Relaxed structures: P-6m2 WC(10-10) on F-43m AlSb(100)

9 cells of WC(10-10) on 4 of AlSb(100), with [0001] along [01-1]; the film is strained by +2.6% and +0.1% in the plane and −0.8% along its normal. The learned potential PET-MAD placed the film on the substrate, for up to three pairs of terminations. DFT then relaxed up to 6 Å on each side of the interface, with the rest of the substrate held and the rest of the film rigid, and the same atoms of each slab alone.

The interface (32 Al, 45 C, 32 Sb and 45 W atoms), relaxed in r2SCAN+rVV10:
154
Lattice="0 8.7189 0 -8.7189 0 0 0 0 50.4" pbc="T T F"
Sb -2.275 0.003 7.279
Sb -6.635 4.363 7.279
Al -2.163 1.557 9.287
Al -6.527 2.814 9.293
Al -6.522 5.917 9.287
Al -2.167 7.173 9.293
Sb -8.706 2.181 10.688
Sb -4.342 2.196 10.682
Sb -4.346 6.54 10.688
Sb -8.702 6.556 10.682
Al -8.699 0.006 12.245
Al -4.381 0.01 12.233
Al -4.339 4.366 12.245
Al -0.022 4.369 12.233
Sb -6.539 0 13.773
Sb -2.18 0 13.773
Sb -6.539 4.359 13.773
Sb -2.18 4.359 13.773
Al -6.539 2.18 15.314
Al -2.18 2.18 15.314
Al -6.539 6.539 15.314
Al -2.18 6.539 15.314
Sb -4.359 2.18 16.856
Sb 0 2.18 16.856
Sb -4.359 6.539 16.856
Sb 0 6.539 16.856
Al -4.359 0 18.397
Al 0 0 18.397
Al -4.359 4.359 18.397
Al 0 4.359 18.397
Sb -6.539 0 19.938
Sb -2.18 0 19.938
Sb -6.539 4.359 19.938
Sb -2.18 4.359 19.938
Al -6.539 2.18 21.479
Al -2.18 2.18 21.479
Al -6.539 6.539 21.479
Al -2.18 6.539 21.479
Sb -4.359 2.18 23.021
Sb 0 2.18 23.021
Sb -4.359 6.539 23.021
Sb 0 6.539 23.021
Al -4.359 0 24.562
Al 0 0 24.562
Al -4.359 4.359 24.562
Al 0 4.359 24.562
Sb -6.539 0 26.103
Sb -2.18 0 26.103
Sb -6.539 4.359 26.103
Sb -2.18 4.359 26.103
Al -6.543 2.153 27.635
Al -2.184 2.183 27.624
Al -2.184 6.503 27.631
Al -6.543 6.594 27.674
Sb -4.35 2.202 29.221
Sb -0.019 2.203 29.22
Sb -4.338 6.546 29.198
Sb -0.03 6.545 29.198
Sb -6.546 0.434 30.706
Sb -2.189 4.341 30.818
Al -3.7 8.657 30.83
Al -0.674 8.657 30.829
Al -8.034 4.403 30.927
Al -5.059 4.404 30.927
C -2.187 8.716 32.267
C -8.02 8.717 32.427
C -5.073 8.717 32.428
C -8.018 5.803 32.548
C -5.076 5.803 32.547
C -2.187 2.924 32.557
C -8.02 2.952 32.552
C -5.074 2.951 32.552
C -2.187 5.814 32.57
W -6.547 1.494 33.239
W -3.646 1.502 33.244
W -0.729 1.502 33.244
W -6.547 7.218 33.239
W -6.547 4.356 33.28
W -3.646 4.364 33.319
W -0.729 4.364 33.32
W -3.643 7.216 33.261
W -0.732 7.216 33.261
C -6.547 0.005 34.9
C -3.64 0.006 34.893
C -0.735 0.005 34.893
C -6.547 5.822 34.941
C -6.547 2.913 34.95
C -3.644 2.902 34.959
C -0.732 2.902 34.959
C -3.642 5.823 34.965
C -0.734 5.823 34.965
W -8 1.452 35.756
W -5.094 1.452 35.756
W -2.188 1.454 35.753
W -7.998 4.365 35.783
W -5.096 4.365 35.783
W -2.188 4.363 35.786
W -7.998 7.277 35.755
W -5.096 7.277 35.755
W -2.188 7.276 35.762
C -8 0.005 37.437
C -5.094 0.005 37.437
C -2.188 0.005 37.437
C -8 2.912 37.437
C -5.094 2.912 37.437
C -2.188 2.912 37.437
C -8 5.818 37.437
C -5.094 5.818 37.437
C -2.188 5.818 37.437
W -6.547 1.459 38.267
W -3.641 1.459 38.267
W -0.735 1.459 38.267
W -6.547 4.365 38.267
W -3.641 4.365 38.267
W -0.735 4.365 38.267
W -6.547 7.271 38.267
W -3.641 7.271 38.267
W -0.735 7.271 38.267
C -6.547 0.011 39.928
C -3.641 0.011 39.928
C -0.735 0.011 39.928
C -6.547 2.917 39.928
C -3.641 2.917 39.928
C -0.735 2.917 39.928
C -6.547 5.823 39.928
C -3.641 5.823 39.928
C -0.735 5.823 39.928
W -8 1.46 40.776
W -5.094 1.46 40.776
W -2.187 1.46 40.776
W -8 4.367 40.776
W -5.094 4.367 40.776
W -2.187 4.367 40.776
W -8 7.273 40.776
W -5.094 7.273 40.776
W -2.187 7.273 40.776
C -7.999 0.009 42.478
C -5.093 0.009 42.478
C -2.187 0.009 42.478
C -7.999 2.916 42.478
C -5.093 2.916 42.478
C -2.187 2.916 42.478
C -7.999 5.822 42.478
C -5.093 5.822 42.478
C -2.187 5.822 42.478
W -6.546 1.462 43.181
W -3.639 1.462 43.181
W -0.733 1.462 43.181
W -6.546 4.368 43.181
W -3.639 4.368 43.181
W -0.733 4.368 43.181
W -6.546 7.275 43.181
W -3.639 7.275 43.181
W -0.733 7.275 43.181

The strained slab of P-6m2 WC(10-10) alone (45 C and 45 W atoms), relaxed in r2SCAN+rVV10:
90
Lattice="0 8.7189 0 -8.7189 0 0 0 0 24" pbc="T T F"
C -8.008 0.003 6.739
C -5.101 0.003 6.74
C -2.195 0.003 6.739
C -8.008 2.909 6.74
C -5.101 2.909 6.74
C -2.195 2.909 6.739
C -8.008 5.816 6.739
C -5.101 5.816 6.74
C -2.195 5.816 6.739
W -6.554 1.456 7.327
W -3.648 1.456 7.327
W -0.742 1.456 7.327
W -6.554 4.362 7.327
W -3.648 4.362 7.327
W -0.742 4.362 7.327
W -6.554 7.269 7.327
W -3.648 7.269 7.327
W -0.742 7.269 7.327
C -6.554 0.003 9.031
C -3.648 0.003 9.031
C -0.742 0.003 9.031
C -6.554 2.909 9.031
C -3.648 2.909 9.031
C -0.742 2.909 9.031
C -6.554 5.815 9.031
C -3.648 5.815 9.031
C -0.742 5.815 9.031
W -8.007 1.456 9.846
W -5.101 1.456 9.846
W -2.195 1.456 9.846
W -8.007 4.362 9.846
W -5.101 4.362 9.846
W -2.195 4.362 9.846
W -8.007 7.269 9.846
W -5.101 7.269 9.846
W -2.195 7.269 9.846
C -8.008 0.003 11.519
C -5.101 0.003 11.519
C -2.195 0.003 11.519
C -8.008 2.909 11.519
C -5.101 2.909 11.519
C -2.195 2.909 11.519
C -8.008 5.815 11.519
C -5.101 5.815 11.519
C -2.195 5.815 11.519
W -6.554 1.456 12.349
W -3.648 1.456 12.349
W -0.742 1.456 12.349
W -6.554 4.363 12.349
W -3.648 4.363 12.349
W -0.742 4.363 12.349
W -6.554 7.269 12.349
W -3.648 7.269 12.349
W -0.742 7.269 12.349
C -6.554 0.008 14.01
C -3.648 0.008 14.01
C -0.742 0.008 14.01
C -6.554 2.914 14.01
C -3.648 2.914 14.01
C -0.742 2.914 14.01
C -6.554 5.821 14.01
C -3.648 5.821 14.01
C -0.742 5.821 14.01
W -8.007 1.458 14.858
W -5.101 1.458 14.858
W -2.195 1.458 14.858
W -8.007 4.364 14.858
W -5.101 4.364 14.858
W -2.195 4.364 14.858
W -8.007 7.271 14.858
W -5.101 7.271 14.858
W -2.195 7.271 14.858
C -8.007 0.007 16.56
C -5.1 0.007 16.56
C -2.194 0.007 16.56
C -8.007 2.913 16.56
C -5.1 2.913 16.56
C -2.194 2.913 16.56
C -8.007 5.82 16.56
C -5.1 5.82 16.56
C -2.194 5.82 16.56
W -6.553 1.46 17.263
W -3.647 1.46 17.263
W -0.74 1.46 17.263
W -6.553 4.366 17.263
W -3.647 4.366 17.263
W -0.74 4.366 17.263
W -6.553 7.272 17.263
W -3.647 7.272 17.263
W -0.74 7.272 17.263

The interface (32 Al, 45 C, 32 Sb and 45 W atoms), relaxed in r2SCAN+rVV10:
154
Lattice="0 8.7189 0 -8.7189 0 0 0 0 48" pbc="T T F"
Sb -6.259 0.012 6.81
Sb -2.444 0.012 6.804
Sb -6.804 4.372 6.804
Sb -1.899 4.371 6.81
Al -8.712 0.039 7.543
Al -4.352 4.399 7.543
Al -6.523 2.194 8.39
Al -2.176 2.189 8.391
Al -6.535 6.549 8.391
Al -2.163 6.553 8.39
Sb -8.709 2.143 9.982
Sb -4.35 2.217 9.988
Sb -4.349 6.503 9.982
Sb -8.709 6.577 9.988
Al -4.359 0 11.52
Al 0 0 11.52
Al -4.359 4.359 11.52
Al 0 4.359 11.52
Sb -6.539 0 13.062
Sb -2.18 0 13.062
Sb -6.539 4.359 13.062
Sb -2.18 4.359 13.062
Al -6.539 2.18 14.603
Al -2.18 2.18 14.603
Al -6.539 6.539 14.603
Al -2.18 6.539 14.603
Sb -4.359 2.18 16.144
Sb 0 2.18 16.144
Sb -4.359 6.539 16.144
Sb 0 6.539 16.144
Al -4.359 0 17.686
Al 0 0 17.686
Al -4.359 4.359 17.686
Al 0 4.359 17.686
Sb -6.539 0 19.227
Sb -2.18 0 19.227
Sb -6.539 4.359 19.227
Sb -2.18 4.359 19.227
Al -6.539 2.18 20.768
Al -2.18 2.18 20.768
Al -6.539 6.539 20.768
Al -2.18 6.539 20.768
Sb -4.359 2.18 22.309
Sb 0 2.18 22.309
Sb -4.359 6.539 22.309
Sb 0 6.539 22.309
Al -4.359 0 23.851
Al 0 0 23.851
Al -4.359 4.359 23.851
Al 0 4.359 23.851
Sb -6.545 4.359 25.405
Sb -2.159 4.434 25.379
Sb -2.203 8.639 25.379
Sb -6.535 8.683 25.417
Al -2.2 2.176 26.781
Al -6.568 2.168 26.98
Al -6.56 6.507 27.072
Al -2.176 6.535 27.104
Sb -4.304 1.871 28.416
Sb -0.109 2.51 28.423
Sb -4.249 5.43 28.457
Sb -0.131 7.674 28.484
Al -8.058 5.073 29.019
Al -5.084 8.035 29.023
C -3.696 2.202 30.547
C -6.644 5.079 30.535
C -6.519 8.029 30.534
C -0.755 2.188 30.551
C -3.686 5.112 30.585
C -0.757 5.097 30.6
C -3.7 8.009 30.606
C -0.774 8.002 30.593
C -6.586 2.194 30.73
W -2.239 0.723 31.277
W -8.003 0.752 31.306
W -5.168 3.639 31.305
W -2.211 3.668 31.275
W -5.144 6.542 31.33
W -8.029 6.569 31.323
W -2.225 6.555 31.302
W -5.146 0.755 31.377
W -8.024 3.636 31.374
C -2.227 2.195 32.944
C -8.044 2.182 33.003
C -5.129 2.208 33.003
C -8.041 5.108 32.995
C -5.139 5.094 32.981
C -2.229 5.099 32.966
C -8.034 8.013 32.98
C -5.133 8.001 32.998
C -2.226 8.01 32.967
W -6.588 0.74 33.819
W -3.671 0.742 33.809
W -0.779 0.741 33.798
W -6.585 3.65 33.819
W -3.676 3.649 33.798
W -0.784 3.648 33.808
W -6.587 6.554 33.812
W -3.678 6.553 33.804
W -0.777 6.556 33.804
C -6.587 2.195 35.478
C -3.68 2.195 35.478
C -0.774 2.195 35.478
C -6.587 5.101 35.478
C -3.68 5.101 35.478
C -0.774 5.101 35.478
C -6.587 8.008 35.478
C -3.68 8.008 35.478
C -0.774 8.008 35.478
W -8.04 0.742 36.308
W -5.134 0.742 36.308
W -2.227 0.742 36.308
W -8.04 3.648 36.308
W -5.134 3.648 36.308
W -2.227 3.648 36.308
W -8.04 6.555 36.308
W -5.134 6.555 36.308
W -2.227 6.555 36.308
C -8.04 2.2 37.969
C -5.134 2.2 37.969
C -2.228 2.2 37.969
C -8.04 5.106 37.969
C -5.134 5.106 37.969
C -2.228 5.106 37.969
C -8.04 8.013 37.969
C -5.134 8.013 37.969
C -2.228 8.013 37.969
W -6.586 0.744 38.816
W -3.68 0.744 38.816
W -0.774 0.744 38.816
W -6.586 3.65 38.816
W -3.68 3.65 38.816
W -0.774 3.65 38.816
W -6.586 6.556 38.816
W -3.68 6.556 38.816
W -0.774 6.556 38.816
C -6.586 2.199 40.518
C -3.679 2.199 40.518
C -0.773 2.199 40.518
C -6.586 5.105 40.518
C -3.679 5.105 40.518
C -0.773 5.105 40.518
C -6.586 8.012 40.518
C -3.679 8.012 40.518
C -0.773 8.012 40.518
W -8.039 0.745 41.221
W -5.132 0.745 41.221
W -2.226 0.745 41.221
W -8.039 3.651 41.221
W -5.132 3.651 41.221
W -2.226 3.651 41.221
W -8.039 6.558 41.221
W -5.132 6.558 41.221
W -2.226 6.558 41.221
